Relaxed point defects in SnBa3S5 (P4/ncc)

Each is one defect in a periodic cell, named by the atoms that it adds and removes. Nearby atoms may have rearranged, and its site needn't be the most stable one. Unless it was free, the lattice is the bulk crystal's, which may come from another functional.

One S vacancy (Ba24S39Sn8, charge +2), relaxed in r2SCAN+rVV10:
71
Lattice="8.3876 8.3876 0 -8.3876 8.3876 0 0 0 14.5583" pbc="T T T"
Sn -2.045 2.133 0.034
Sn 2.132 6.239 0.035
Sn -6.331 6.344 0.035
Sn -2.154 10.446 0.034
Ba 2.094 10.483 0.17
S -3.348 3.478 1.483
S 3.482 7.539 1.481
S -0.851 9.1 1.482
S 0.706 13.432 1.483
S -0.652 0.947 1.553
S 0.945 4.847 1.553
S -5.137 7.732 1.551
S -3.546 11.635 1.553
S 2.094 10.484 3.425
Ba 3.409 13.335 3.649
Ba -0.897 3.6 3.65
Ba 3.596 5.092 3.653
Ba 0.778 7.634 3.652
Ba -3.301 8.983 3.653
Ba 4.943 9.17 3.654
Ba -0.755 11.798 3.65
Ba 0.594 15.879 3.654
S -2.1 6.292 3.972
S 6.29 6.291 3.977
S -0.552 1.051 5.722
S 1.042 4.745 5.725
S -5.245 7.839 5.724
S -3.65 11.531 5.723
S 3.303 7.677 5.795
S -0.711 9.276 5.796
S 4.902 11.697 5.795
S 0.886 13.288 5.795
Sn -2.04 2.12 7.241
Sn 2.114 6.231 7.242
Sn -6.313 6.349 7.241
Sn -2.159 10.465 7.24
Ba -2.097 6.29 7.327
Ba 6.289 6.291 7.33
Ba 2.094 10.486 7.397
Ba 2.094 2.097 7.641
S -4.929 5.108 8.712
S 0.731 7.474 8.713
S 5.103 9.126 8.712
S -0.915 11.847 8.71
S -0.851 3.475 8.779
S 3.473 5.043 8.778
S -3.345 9.107 8.778
S 0.715 15.923 8.778
S 2.094 10.485 10.724
S 2.095 2.097 10.891
Ba 0.766 4.983 10.913
Ba -4.964 7.6 10.908
Ba 3.452 7.662 10.911
Ba -0.728 9.127 10.912
Ba 7.598 9.156 10.909
Ba -3.408 11.812 10.911
Ba 4.918 11.843 10.914
Ba 0.735 13.306 10.913
S -2.1 6.291 11.009
S 6.288 6.291 11.007
S -0.79 3.416 13.048
S 3.414 4.983 13.046
S -3.41 9.165 13.047
S 0.776 15.987 13.046
S 0.837 7.579 13.125
S 5.001 9.226 13.122
S -0.811 11.74 13.123
S 3.35 13.392 13.122
Ba 2.093 2.096 14.176
Ba -2.101 6.291 14.258
Ba 6.288 6.291 14.256

One Ba vacancy (Ba23S40Sn8, charge -2), loosely relaxed in r2SCAN+rVV10:
71
Lattice="8.3876 8.3876 0 -8.3876 8.3876 0 0 0 14.5583" pbc="T T T"
Ba 6.187 6.239 0.015
Sn 2.062 6.27 0.01
Sn -2.13 10.499 0.055
Ba 2.072 10.451 0.178
Ba 2.133 2.146 0.273
S 0.532 5.115 1.366
S 3.403 7.622 1.388
S -3.23 3.503 1.474
S -4.843 7.399 1.494
S 7.42 9.005 1.461
S -0.886 9.074 1.492
S 0.698 13.469 1.456
S -3.358 11.847 1.557
S -6.336 10.398 3.383
S 2.089 10.472 3.376
Ba -0.655 3.439 3.642
Ba -4.89 4.888 3.64
Ba 0.887 7.494 3.64
Ba 4.943 9.041 3.633
Ba -3.483 9.182 3.633
Ba -0.795 11.863 3.641
Ba 0.777 15.996 3.636
S -2.088 6.294 3.91
S -2.013 14.718 3.874
S -3.469 11.746 5.715
S -0.625 0.958 5.809
S -5.085 7.687 5.817
S -0.694 9.273 5.786
S 4.878 11.611 5.808
S 0.977 13.232 5.782
S 0.762 4.976 5.891
S 3.277 7.84 5.907
Ba 6.239 6.254 6.986
Ba -2.066 6.315 7.102
Sn -2.119 10.524 7.22
Ba 2.139 2.19 7.288
Sn 2.12 6.314 7.266
Sn 6.309 10.46 7.299
Sn 2.086 14.68 7.29
Ba 2.069 10.49 7.413
S 3.53 5.094 8.735
S -3.258 9.105 8.749
S -0.913 11.899 8.749
S -0.972 3.521 8.803
S -4.877 5.132 8.778
S 0.735 7.463 8.822
S 5.182 9.02 8.801
S 0.604 15.784 8.757
S -6.282 10.487 10.508
S 2.095 10.497 10.612
Ba 0.739 4.923 10.917
Ba 3.461 7.647 10.92
Ba -4.935 7.67 10.891
Ba -0.747 9.132 10.913
Ba 7.657 9.111 10.92
Ba -3.451 11.842 10.923
Ba 4.934 11.838 10.914
Ba 0.716 13.321 10.944
S -2.11 6.29 11.209
S -2.099 14.668 11.347
S -0.641 3.205 13.034
S 0.918 7.655 13.009
S 4.85 9.368 13.03
S 3.283 4.858 13.102
S -7.386 7.789 13.078
S -3.505 9.294 13.084
S -0.705 11.631 13.085
S 3.257 13.26 13.053
Ba -2.108 6.313 14.41
Sn -6.292 6.296 14.541
Sn 6.305 10.464 14.535

One Ba vacancy (Ba23S40Sn8, charge -1, atomic moments summing to 0.6 μB), loosely relaxed in r2SCAN+rVV10:
71
Lattice="8.3876 8.3876 0 -8.3876 8.3876 0 0 0 14.5583" pbc="T T T"
Sn 2.075 6.256 0.023
Ba 2.075 10.437 0.148
Ba -6.246 10.518 0.14
Sn -2.136 10.496 0.067
S 0.559 5.077 1.379
S 3.437 7.595 1.396
S -3.248 3.507 1.489
S -4.879 7.441 1.506
S 7.44 9.048 1.479
S -0.873 9.068 1.492
S 0.662 13.522 1.484
S -3.361 11.842 1.579
S -6.302 10.396 3.361
S 2.098 10.474 3.365
Ba -0.714 3.483 3.648
Ba 0.903 7.476 3.641
Ba -3.41 9.124 3.646
Ba 4.899 9.1 3.626
Ba -0.74 11.791 3.627
Ba 3.465 13.307 3.639
Ba 0.711 16.061 3.633
S -2.091 6.285 3.922
S -2.012 14.687 3.896
S -3.458 11.751 5.691
S -0.663 0.938 5.792
S -5.14 7.724 5.788
S -0.689 9.258 5.787
S 4.881 11.63 5.791
S 0.936 13.269 5.769
S 0.792 4.942 5.883
S 3.315 7.814 5.894
Ba -2.049 6.31 7.134
Ba -2.131 14.632 7.12
Sn -2.116 10.528 7.208
Sn 2.135 6.303 7.254
Sn 6.289 10.468 7.293
Sn 2.084 14.688 7.278
Ba 2.138 2.181 7.374
Ba 2.072 10.487 7.433
S 3.523 5.081 8.742
S -3.275 9.121 8.736
S -0.899 11.879 8.749
S -0.956 3.504 8.792
S -4.881 5.122 8.755
S 0.754 7.468 8.805
S 5.163 9.04 8.801
S 0.628 15.801 8.766
S -6.282 10.487 10.579
S 2.095 10.495 10.641
Ba 0.737 4.929 10.914
Ba 3.455 7.647 10.922
Ba -4.932 7.662 10.889
Ba -0.74 9.126 10.914
Ba 7.652 9.119 10.92
Ba -3.446 11.834 10.923
Ba 4.93 11.842 10.915
Ba 0.721 13.317 10.947
S -2.109 6.29 11.18
S -2.101 14.668 11.273
S -0.663 3.225 13.035
S 0.912 7.635 13.028
S 4.866 9.348 13.044
S 3.298 4.868 13.094
S -7.41 7.762 13.072
S -3.49 9.28 13.085
S -0.722 11.648 13.099
S 3.266 13.264 13.075
Ba -2.105 6.31 14.394
Sn -2.093 2.098 14.542
Ba 6.201 6.241 14.478
Sn 2.087 14.685 14.554

One Sn vacancy (Ba24S40Sn7, charge -4), relaxed in r2SCAN+rVV10:
71
Lattice="8.3876 8.3876 0 -8.3876 8.3876 0 0 0 14.5583" pbc="T T T"
Sn 2.099 6.291 0.032
Sn 6.294 10.479 0
Ba -5.799 10.476 0.134
Ba 1.616 10.488 0.135
S -3.094 3.65 1.484
S 0.669 5.116 1.473
S -4.933 7.466 1.518
S 3.525 7.466 1.474
S 7.293 8.92 1.482
S 0.744 13.5 1.517
S -0.852 9.133 1.593
S -3.332 11.832 1.595
S 2.048 2.064 3.408
S 2.152 10.514 3.417
Ba -3.382 9.183 3.507
Ba -0.805 11.782 3.507
Ba -0.717 3.453 3.615
Ba -4.911 4.924 3.601
Ba 3.481 4.928 3.583
Ba 0.718 7.65 3.586
Ba 4.919 9.125 3.618
Ba 0.724 16.04 3.604
S -2.106 6.266 4.053
S 6.305 6.313 4.053
S -0.654 0.964 5.782
S 0.924 4.849 5.847
S -5.116 7.716 5.756
S 3.275 7.723 5.843
S -0.659 9.317 5.81
S 4.865 11.62 5.785
S -3.528 11.653 5.813
S 0.931 13.254 5.753
Sn -6.288 6.291 7.242
Ba -2.08 6.306 7.198
Ba -2.109 14.654 7.195
Sn -2.091 2.093 7.276
Sn 2.1 6.288 7.314
Sn -2.094 10.482 7.277
Ba -6.267 10.47 7.366
Ba 2.081 10.499 7.359
S -4.854 5.111 8.71
S -3.262 9.05 8.745
S -0.923 11.915 8.742
S 0.658 15.849 8.71
S -0.957 3.524 8.772
S 3.525 5.119 8.803
S 0.674 7.456 8.802
S 5.157 9.051 8.769
S 2.077 2.106 10.508
S 2.123 10.471 10.504
Ba -3.451 3.471 10.941
Ba 7.652 9.107 10.938
Ba 0.736 4.911 10.955
Ba -4.927 7.67 10.971
Ba 3.464 7.667 10.951
Ba -0.795 9.194 11.045
Ba 0.739 13.294 10.971
S -2.064 6.237 11.136
S 6.265 6.343 11.142
Ba -3.39 11.773 11.051
S 3.278 4.937 13.038
S 0.919 7.644 13.038
S -3.441 9.242 12.959
S -0.744 11.723 12.961
S -0.539 3.096 13.073
S -7.46 7.724 13.083
S 4.735 9.481 13.074
S 3.272 13.25 13.08
Ba -2.09 6.771 14.417
Ba -2.1 14.192 14.421
Sn -6.289 6.29 14.524

One Sn vacancy (Ba24S40Sn7, charge -3, atomic moments summing to 0.6 μB), loosely relaxed in r2SCAN+rVV10:
71
Lattice="8.3876 8.3876 0 -8.3876 8.3876 0 0 0 14.5583" pbc="T T T"
Sn 2.099 6.29 0.026
Ba -5.845 10.464 0.122
Ba 1.659 10.502 0.124
S -3.075 3.668 1.473
S 0.641 5.161 1.477
S 3.553 7.422 1.479
S -4.904 7.467 1.487
S 7.275 8.895 1.468
S 0.717 13.498 1.487
S -0.907 9.219 1.583
S -3.28 11.746 1.584
S 2.042 2.068 3.351
S 2.156 10.51 3.359
Ba -3.403 9.177 3.538
Ba -0.785 11.788 3.537
Ba -0.719 3.455 3.615
Ba -4.91 4.926 3.59
Ba 3.484 4.9 3.568
Ba 0.716 7.678 3.572
Ba 4.922 9.124 3.616
Ba 0.723 16.039 3.594
S -2.098 6.281 4.014
S -2.089 14.684 4.015
S -0.655 0.954 5.789
S 0.944 4.84 5.824
S -5.133 7.728 5.764
S 3.253 7.735 5.82
S -0.65 9.321 5.814
S -3.539 11.647 5.816
S 4.861 11.63 5.792
S 0.949 13.243 5.761
Ba -2.086 6.304 7.156
Ba -2.101 14.661 7.154
Sn -2.093 2.094 7.278
Sn -6.287 6.291 7.253
Sn 2.101 6.288 7.297
Sn -2.094 10.483 7.274
Ba -6.271 10.474 7.388
Ba 2.083 10.494 7.384
S -4.844 5.148 8.742
S -3.255 9.04 8.739
S -0.929 11.928 8.736
S 0.65 15.817 8.74
S -0.953 3.529 8.769
S 3.541 5.142 8.789
S 0.661 7.434 8.789
S 5.153 9.044 8.766
S 2.096 2.098 10.535
S 2.104 10.481 10.533
Ba -3.455 3.47 10.943
Ba 7.656 9.109 10.939
Ba 0.734 4.91 10.962
Ba -4.889 7.684 10.988
Ba 3.465 7.669 10.959
Ba -0.779 9.163 10.995
Ba -3.407 11.803 10.998
Ba 0.702 13.282 10.99
S -2.073 6.239 11.223
S 6.274 6.34 11.23
S -3.316 9.326 12.977
S -0.869 11.637 12.979
S -0.517 3.078 13.081
S 3.277 4.912 13.056
S 0.921 7.665 13.055
S -7.396 7.764 13.074
S 4.712 9.501 13.08
S 3.211 13.209 13.072
Sn -6.289 6.291 14.525
Ba -2.045 6.72 14.465
Ba -2.145 14.24 14.467
Sn 6.294 10.477 14.555

One interstitial S atom (Ba24S41Sn8, charge -2), relaxed in r2SCAN+rVV10:
73
Lattice="8.3876 8.3876 0 -8.3876 8.3876 0 0 0 14.5583" pbc="T T T"
Sn -2.113 2.172 0.003
Sn 2.016 6.227 0.009
Sn 2.187 14.489 0.021
Ba -6.266 10.165 0.351
Ba 2.154 10.317 0.409
S 4.055 4.096 0.58
S 0.471 5.156 1.476
S 3.307 7.538 1.542
S 7.426 9.091 1.49
S -0.799 9.173 1.524
S 0.821 13.293 1.52
S -3.368 3.423 1.566
S -4.919 7.396 1.557
S -3.589 11.202 2.006
S 1.92 1.959 3.575
Ba 3.337 4.864 3.576
Ba 0.671 7.61 3.643
Ba -0.809 11.733 3.6
Ba 0.693 15.913 3.615
Ba -0.793 3.382 3.673
Ba 4.929 9.048 3.653
S 2.12 10.44 3.685
Ba 3.449 13.276 3.745
S -2.139 14.568 3.71
Ba -3.446 8.928 3.799
S -2.111 6.187 4.08
S 7.591 9.172 5.727
S 0.897 4.782 5.835
S -5.221 7.621 5.802
S 3.33 7.551 5.782
S -0.799 9.251 5.838
S -3.545 11.662 5.809
S 0.842 13.24 5.835
S 4.878 11.615 5.918
Ba 2.034 10.36 7.077
Ba -2.108 14.6 7.064
Sn 2.138 6.164 7.284
Ba -2.07 6.256 7.307
Sn 6.326 10.374 7.313
Sn -2.148 10.52 7.329
Sn 2.047 14.628 7.348
Ba -6.303 10.396 7.404
S 0.721 7.4 8.714
S 0.609 15.885 8.722
S -0.829 3.384 8.772
S 3.562 5.076 8.811
S 5.365 8.837 8.802
S -3.327 9.068 8.76
S -1.001 11.953 8.805
S -4.776 5.359 8.87
S 2.253 10.523 10.135
S -6.274 10.483 10.712
Ba -3.409 3.41 10.832
Ba 3.423 7.776 10.829
Ba -0.646 9.141 10.834
Ba 0.767 4.944 10.939
Ba 0.873 13.322 10.881
Ba -0.668 0.668 11.022
S -2.039 6.259 11.039
Ba -4.802 7.752 11.116
Ba -3.445 11.822 11.08
S -2 14.605 11.328
S 3.341 5.402 12.773
S 0.196 11.237 12.837
S -0.597 3.219 13.098
S -4.777 5.01 13.06
S 0.822 7.684 13.092
S 4.885 9.338 13.075
S -3.128 9.42 13.108
S -7.423 7.556 13.158
Ba -2.029 6.612 14.364
Ba 6.176 6.399 14.472
Sn -1.67 11.036 14.487

One interstitial S atom (Ba24S41Sn8, charge -1, atomic moments summing to 0.7 μB), relaxed in r2SCAN+rVV10:
73
Lattice="8.3876 8.3876 0 -8.3876 8.3876 0 0 0 14.5583" pbc="T T T"
Sn -2.143 2.164 0.007
Sn 1.984 6.367 0.01
Sn -1.793 10.556 0.018
Sn 2.147 14.519 0.026
Ba -6.27 10.238 0.253
Ba 2.103 10.41 0.338
S -4.166 12.498 0.427
S -3.366 3.469 1.548
S 0.594 5.11 1.457
S -4.919 7.389 1.543
S 3.331 7.599 1.531
S 7.449 9.123 1.479
S 0.728 13.326 1.488
S -0.758 8.964 1.583
S -3.374 11.252 1.948
S -6.361 10.387 3.431
Ba 3.418 4.878 3.518
Ba 0.725 15.951 3.589
Ba -0.737 3.395 3.653
Ba 4.955 9.067 3.664
S 2.129 10.448 3.659
Ba -0.737 11.741 3.682
Ba 0.742 7.559 3.75
Ba -3.405 8.912 3.79
Ba 3.458 13.289 3.753
S -2.102 14.594 3.759
S -2.085 6.175 4.119
S -0.695 0.811 5.746
S 0.973 4.766 5.818
S 3.376 7.558 5.817
S -5.224 7.673 5.798
S -3.521 11.662 5.78
S -0.74 9.258 5.883
S 4.917 11.598 5.868
S 0.842 13.254 5.86
Ba -2.102 14.617 7.097
Ba 2.111 10.401 7.194
Sn -2.01 2.016 7.286
Sn 2.179 6.149 7.298
Ba -2.054 6.251 7.331
Sn -2.153 10.517 7.321
Sn 2.05 14.668 7.33
Ba -6.255 10.435 7.487
S 0.766 7.41 8.718
S -0.802 3.4 8.774
S 3.554 5.007 8.835
S -4.83 5.208 8.783
S 5.275 8.958 8.776
S -3.347 9.073 8.761
S -1.027 11.941 8.82
S 0.683 15.922 8.785
S 2.16 10.514 10.338
Ba 3.427 7.754 10.817
Ba -0.7 9.135 10.806
S -6.254 10.486 10.83
Ba 4.955 11.79 10.841
Ba 0.767 4.945 10.933
Ba 0.814 13.337 10.863
Ba -0.696 0.724 11.011
S -2.068 6.245 10.996
Ba -4.873 7.671 11.02
Ba -3.413 11.84 11.183
S -2.047 14.673 11.247
S 3.288 5.424 12.831
S -0.241 11.443 12.882
S -0.717 3.32 13.086
S -7.449 7.569 13.132
S 0.751 7.747 13.079
S -3.261 9.219 13.133
S 4.875 9.313 13.078
S 3.45 13.285 13.056
Ba -2.07 6.371 14.305
Ba 6.263 6.456 14.389

One interstitial Ba atom (Ba25S40Sn8, charge +2), loosely relaxed in r2SCAN+rVV10:
73
Lattice="8.3876 8.3876 0 -8.3876 8.3876 0 0 0 14.5583" pbc="T T T"
Ba -2.079 6.299 0.038
Sn 2.217 6.276 0.007
Sn -2.119 10.586 0.029
Sn 1.986 14.644 0.008
Ba -6.284 10.428 0.17
Ba 2.135 10.506 0.22
S -5.039 7.571 1.433
S -3.288 3.34 1.502
S 0.847 5.029 1.471
S 3.676 7.409 1.513
S 7.413 8.843 1.455
S -0.78 9.257 1.46
Ba -1.958 14.161 1.562
S -3.537 11.597 1.662
S 0.943 13.305 1.698
S 2.052 2.059 3.478
S 2.157 10.422 3.49
Ba -0.749 3.413 3.593
Ba -4.872 4.935 3.624
S -2.056 6.276 3.612
Ba 0.781 7.598 3.584
Ba -3.43 9.064 3.616
Ba -7.538 7.671 3.806
Ba 4.926 9.136 3.792
Ba 3.342 4.832 3.867
Ba -0.617 11.618 3.927
S -2.064 14.577 4.293
S -0.731 0.906 5.836
S 0.752 4.924 5.785
S -4.948 7.638 5.806
S 3.245 7.621 5.841
S -0.705 9.088 5.832
S -3.46 11.516 5.824
S 4.974 11.789 5.774
S 1.026 13.278 5.824
Ba -2.092 6.265 7.031
Sn -2.058 2.208 7.288
Sn -6.17 6.279 7.305
Sn 1.966 6.274 7.3
Ba 6.274 6.305 7.338
Sn -2.079 10.327 7.323
Ba -6.258 10.458 7.429
Ba 2.131 10.496 7.437
S 3.349 5.016 8.734
S -0.851 11.762 8.734
S 0.831 15.903 8.748
S -0.82 3.563 8.779
S -4.827 5.058 8.8
S 0.622 7.499 8.809
S -3.299 8.997 8.833
S 5.041 9.278 8.754
S 6.264 6.344 10.427
Ba -0.629 0.908 10.722
Ba 3.277 7.744 10.699
S -6.25 10.472 10.712
S 2.051 10.508 10.704
Ba -3.483 11.768 10.793
Ba 0.799 13.273 10.832
Ba -3.408 3.52 10.958
Ba 0.75 4.955 11.014
Ba -4.909 7.596 11.007
Ba -0.773 9.112 11.01
S -2.06 6.288 11.401
S 4.746 9.466 12.946
S 3.444 4.946 13.022
S 0.771 15.971 12.993
S -0.618 3.155 13.136
Ba 6.079 6.751 13.125
S 1.014 7.716 13.135
S -3.417 9.355 13.065
S 3.228 13.262 13.12
S -0.931 12.134 13.221
Sn 6.287 10.367 14.545

One interstitial Ba atom (Ba25S40Sn8, charge +1, atomic moments summing to 0.6 μB), loosely relaxed in r2SCAN+rVV10:
73
Lattice="8.3876 8.3876 0 -8.3876 8.3876 0 0 0 14.5583" pbc="T T T"
Sn 2.252 6.3 0.004
Sn -2.117 10.581 0.03
Sn 1.59 14.649 0.008
Ba -2.262 6.287 0.054
Ba -6.32 10.352 0.154
Ba 2.117 10.551 0.281
S 0.851 5.016 1.418
S -5.192 7.49 1.421
S 7.454 8.811 1.4
S -3.283 3.296 1.534
S -0.822 9.233 1.481
Ba -1.91 14.072 1.527
S 3.687 7.356 1.585
S -3.598 11.574 1.615
S 0.928 13.095 1.928
S 2.026 2.05 3.492
Ba -3.494 9.021 3.535
Ba -0.74 3.422 3.582
Ba -4.892 4.916 3.624
S -2.063 6.265 3.585
Ba 0.781 7.571 3.57
S 2.177 10.348 3.583
Ba -7.553 7.621 3.802
Ba 4.955 9.11 3.795
Ba 3.351 4.821 3.855
Ba -0.631 11.564 3.999
S -2.075 14.555 4.278
S -3.391 3.41 5.753
S 0.759 4.925 5.783
S -4.938 7.628 5.795
S 3.252 7.607 5.839
S -3.471 11.451 5.8
S -0.719 0.916 5.852
S -0.691 9.034 5.867
S 1.031 13.265 5.854
Ba -2.092 6.266 7.03
Sn -2.054 2.236 7.29
Sn -6.145 6.273 7.307
Sn 1.978 6.272 7.306
Ba 6.289 6.321 7.338
Sn -2.07 10.31 7.323
Ba -6.234 10.461 7.389
Ba 2.148 10.48 7.418
S 3.393 5.031 8.716
S 5.024 9.308 8.744
S -0.864 11.775 8.727
S 0.855 15.911 8.728
S -0.865 3.642 8.775
S -4.788 5.065 8.8
S 0.646 7.479 8.839
S -3.279 8.986 8.838
S 6.291 6.366 10.425
Ba -0.632 0.982 10.629
S 2.16 2.163 10.621
Ba 3.33 7.738 10.74
S 2.044 10.511 10.666
Ba -3.461 11.8 10.808
Ba 0.823 13.303 10.826
Ba 0.767 4.972 11.038
Ba -4.895 7.616 11.003
Ba -0.759 9.109 11.026
Ba -3.476 3.544 11.052
S -2.049 6.29 11.437
S -7.471 7.858 12.712
S 3.562 5.096 12.985
S 4.725 9.429 12.998
S -0.671 3.18 13.117
Ba 6.36 6.848 13.138
S -3.411 9.367 13.053
S 1.062 7.782 13.158
S -0.89 12.119 13.24
S 3.13 13.34 13.191
Sn 6.289 10.359 14.546

One interstitial Sn atom (Ba24S40Sn9, charge +4), relaxed in r2SCAN+rVV10:
73
Lattice="8.3876 8.3876 0 -8.3876 8.3876 0 0 0 14.5583" pbc="T T T"
Sn -2.2 2.261 0.04
Sn 1.944 6.328 0.001
Ba 6.252 6.634 0.129
Ba 2.398 10.494 0.396
Sn -3.813 9.631 1.119
S -3.063 12.07 1.103
S 0.817 13.421 1.443
S -0.8 1.026 1.493
S 0.616 5.031 1.495
S -4.499 7.157 1.536
S 3.295 7.533 1.537
S -3.381 3.604 1.575
S -1.449 9.086 1.709
S -5.646 10.229 2.552
Ba 3.523 4.909 3.441
Ba 0.633 15.982 3.505
S 6.265 6.325 3.566
Ba 4.899 9.157 3.646
S 1.993 10.448 3.553
Ba -0.832 11.83 3.616
Ba -0.898 3.54 3.742
Ba 0.661 7.585 3.73
Ba 3.351 13.291 3.849
S -2.128 6.21 4.305
Ba -3.337 8.881 4.41
S -0.789 0.82 5.725
S 1.136 4.585 5.731
S 3.344 7.545 5.701
S -5.587 7.78 5.806
S -3.468 11.818 5.775
S 0.679 13.276 5.818
S -0.667 9.393 5.93
S 4.87 11.639 5.884
Ba 6.212 6.294 6.973
Sn 2.205 6.115 7.197
Ba 2.071 10.443 7.159
Sn 6.251 10.35 7.306
Sn -2.103 10.666 7.338
Sn 1.808 14.68 7.343
Ba -2.134 6.129 7.5
Ba 2.006 2.064 7.694
S 0.806 7.388 8.622
S -3.429 9.188 8.665
S -0.895 3.31 8.808
S 3.541 5.028 8.818
S -5.092 5.141 8.766
S 4.904 9.09 8.805
S 0.504 15.992 8.81
S -0.914 11.944 8.897
Ba -0.798 8.965 10.573
S 2.01 10.465 10.747
Ba 0.713 4.979 10.834
Ba 4.877 11.85 10.824
S 2.013 2.116 10.916
S -2.165 6.286 10.878
Ba -4.95 7.713 10.933
Ba 0.702 13.554 10.944
Ba 3.467 7.529 11.021
Ba 7.5 9.088 11.029
Ba -3.472 11.859 10.996
S -2.098 14.584 11.566
S 0.676 10.919 12.35
S -1.024 3.466 12.923
S -4.961 5.028 12.981
S 3.159 4.993 13.036
S 0.695 7.693 13.107
S -7.404 7.761 13.189
S 4.863 9.304 13.163
S -3.313 9.414 13.261
Ba 1.628 2.415 14.089
Ba -2.041 6.251 14.178
Sn -1.247 10.901 14.294
Sn -6.17 6.281 14.555

One interstitial Sn atom (Ba24S40Sn9, charge +2), loosely relaxed in r2SCAN+rVV10:
73
Lattice="8.3876 8.3876 0 -8.3876 8.3876 0 0 0 14.5583" pbc="T T T"
Sn 2.221 6.273 0.006
Ba -6.325 10.448 0.046
Sn -2.044 10.627 0.026
Sn 1.922 14.648 0.017
Ba -2.111 6.287 0.056
Ba 2.106 10.51 0.129
S -5.047 7.518 1.441
S -0.81 9.184 1.444
S -3.326 3.364 1.476
S 0.79 5.078 1.455
S 3.733 7.325 1.529
S 7.438 8.944 1.521
S -3.193 11.878 1.728
S 0.761 13.366 1.691
Sn -1.928 14.33 1.839
S -6.287 10.474 3.324
S 2.151 10.408 3.42
Ba -0.75 3.409 3.56
Ba -4.913 4.93 3.61
S -2.084 6.277 3.619
Ba 0.771 7.588 3.596
Ba -3.429 9.099 3.575
Ba 4.903 9.179 3.746
Ba 3.316 4.825 3.797
Ba -7.494 7.725 3.759
Ba -0.594 11.589 3.892
S -2.039 14.579 4.196
S -0.74 0.874 5.811
S 0.759 4.909 5.774
S 3.314 7.573 5.823
S -4.956 7.667 5.788
S -0.726 9.087 5.824
S -3.446 11.591 5.815
S 4.97 11.785 5.76
S 0.966 13.327 5.823
Ba -2.099 6.262 7.018
Sn -2.062 2.188 7.267
Sn -6.178 6.308 7.292
Sn 1.987 6.262 7.282
Sn -2.098 10.344 7.302
Ba -2.102 14.657 7.395
Ba -6.267 10.47 7.508
Ba 2.124 10.491 7.462
S 3.337 4.997 8.746
S 5.039 9.253 8.734
S -0.842 11.744 8.726
S 0.835 15.936 8.749
S -0.822 3.532 8.768
S -4.825 5.076 8.779
S 0.648 7.509 8.784
S -3.334 9.029 8.821
S 6.27 6.31 10.498
Ba 3.326 7.713 10.724
S 2.079 10.506 10.685
Ba -0.695 0.859 10.768
S -6.279 10.467 10.772
Ba -3.477 11.762 10.807
Ba 0.805 13.299 10.8
Ba -3.425 3.516 10.974
Ba 0.72 4.959 11.007
Ba -4.909 7.616 11.032
Ba -0.757 9.126 11.012
S -2.079 6.314 11.41
S 3.347 4.863 13.018
S 4.798 9.373 12.954
S 0.751 15.997 13.01
S -0.679 3.185 13.124
S 1.066 7.745 13.123
S -0.793 11.936 13.068
S 3.182 13.269 13.132
S -3.484 9.417 13.158
Ba 6.071 6.55 13.342
Sn 6.27 10.362 14.553

One interstitial Sn atom (Ba24S40Sn9, charge +3, atomic moments summing to 0.6 μB), loosely relaxed in r2SCAN+rVV10:
73
Lattice="8.3876 8.3876 0 -8.3876 8.3876 0 0 0 14.5583" pbc="T T T"
Sn -2.237 2.269 0.031
Sn -6.167 6.261 0.036
Ba 6.276 6.617 0.141
Ba 2.363 10.514 0.403
Sn -4 9.687 1.028
S -3.04 12.11 1.057
S -0.847 1.014 1.484
S 0.59 5.084 1.488
S 3.304 7.543 1.531
S 0.784 13.417 1.451
S -3.392 3.598 1.592
S -4.566 7.114 1.621
S -1.58 9.063 1.716
S -5.748 10.291 2.759
Ba 3.533 4.901 3.425
Ba 0.692 16.016 3.481
S 6.289 6.342 3.591
Ba 4.901 9.157 3.648
S 1.981 10.441 3.565
Ba -0.856 11.824 3.585
Ba -0.859 3.522 3.731
Ba 0.627 7.6 3.697
Ba 3.347 13.274 3.872
S -2.128 6.188 4.317
Ba -3.362 8.885 4.36
S -0.782 0.815 5.711
S 1.142 4.577 5.739
S 3.33 7.546 5.691
S -5.565 7.75 5.829
S -3.461 11.819 5.769
S 0.684 13.241 5.826
S -0.681 9.377 5.93
S 4.869 11.624 5.906
Ba 6.218 6.29 6.956
Sn 2.21 6.109 7.196
Ba 2.061 10.421 7.167
Sn 6.268 10.334 7.307
Sn -2.103 10.667 7.335
Sn 1.793 14.665 7.351
Ba -2.134 6.146 7.495
Ba 2.02 2.05 7.691
S 0.823 7.385 8.624
S -3.431 9.187 8.652
S -0.879 3.294 8.806
S 3.549 5.014 8.809
S -5.082 5.188 8.794
S 4.924 9.062 8.798
S 0.46 15.983 8.79
S -0.918 11.962 8.888
Ba -0.793 8.979 10.58
S 2.022 10.466 10.681
Ba 0.717 4.972 10.832
S -2.137 6.252 10.843
Ba 4.873 11.842 10.81
S 2.017 2.112 10.943
Ba 3.466 7.523 11.01
Ba -4.883 7.748 10.992
Ba 7.516 9.09 11.048
Ba -3.454 11.859 11.01
Ba 0.718 13.561 10.953
S -2.088 14.599 11.575
S 0.725 10.924 12.332
S -1.059 3.496 12.932
S -4.934 5.05 12.995
S 3.135 4.966 13.032
S -2.962 9.394 13.019
S 0.721 7.703 13.093
S 4.835 9.314 13.148
S -7.367 7.768 13.209
Ba 1.558 2.439 14.169
Ba -2.053 6.32 14.201
Sn -1.233 10.804 14.323
Sn 1.96 6.34 14.547
